Relaxed point defects in SnScHf2 (Cmcm)

Each is one defect in a periodic cell, named by the atoms that it adds and removes. Nearby atoms may have rearranged, and its site needn't be the most stable one. Unless it was free, the lattice is the bulk crystal's, which may come from another functional.

One interstitial O atom (Hf24OSc12Sn12), relaxed in r2SCAN with the lattice free:
49
Lattice="0 -0.0169 10.1495 9.3015 -5.5338 -5.0656 18.603 0.0338 -20.2991" pbc="T T T"
Hf 26.345 -4.644 -21.564
Sc 21.706 -1.886 -21.549
Sn 21.706 -3.647 -19.019
Hf 20.155 -4.66 -16.491
Hf 23.257 -4.66 -16.491
Hf 26.34 -4.66 -16.493
Sc 21.706 -1.915 -16.479
Sn 18.611 -1.827 -16.49
Sc 18.602 -3.585 -13.961
Hf 13.954 -0.835 -13.961
Hf 17.044 -0.84 -13.96
Sn 21.706 -3.648 -13.943
Hf 17.066 -4.66 -11.415
Hf 20.156 -4.665 -11.414
Hf 23.255 -4.665 -11.414
Sn 12.404 -1.852 -11.432
Sc 15.508 -1.915 -11.414
Sn 18.601 -1.839 -11.416
Sn 15.499 -3.673 -8.885
Sc 12.404 -3.586 -8.897
Sc 18.605 -3.596 -8.882
Hf 10.853 -0.841 -8.884
Hf 13.956 -0.841 -8.884
Hf 17.038 -0.84 -8.882
Hf 10.835 -4.667 -6.393
Hf 13.973 -4.667 -6.393
Sn 12.404 -1.853 -6.356
Hf 17.072 -4.677 -6.343
Sc 9.303 -1.921 -6.344
Sc 15.505 -1.921 -6.344
Sn 9.299 -3.679 -3.809
Sn 15.509 -3.679 -3.809
Sc 12.404 -3.614 -3.826
Hf 4.641 -0.852 -3.797
Hf 7.765 -0.857 -3.811
Hf 10.855 -0.852 -3.812
Hf 10.866 -4.682 -1.279
Hf 13.942 -4.682 -1.279
Sn 6.208 -1.856 -1.267
Sc 9.301 -1.932 -1.265
O 3.103 0 -0.005
Sn 9.31 -3.69 1.265
Sc 6.204 -3.613 1.268
Hf 1.534 -0.867 1.317
Hf 4.672 -0.867 1.317
Hf 7.771 -0.857 1.267
Sn 6.197 -1.861 3.809
Sc 6.207 -3.619 6.338
Hf 1.565 -0.869 6.352
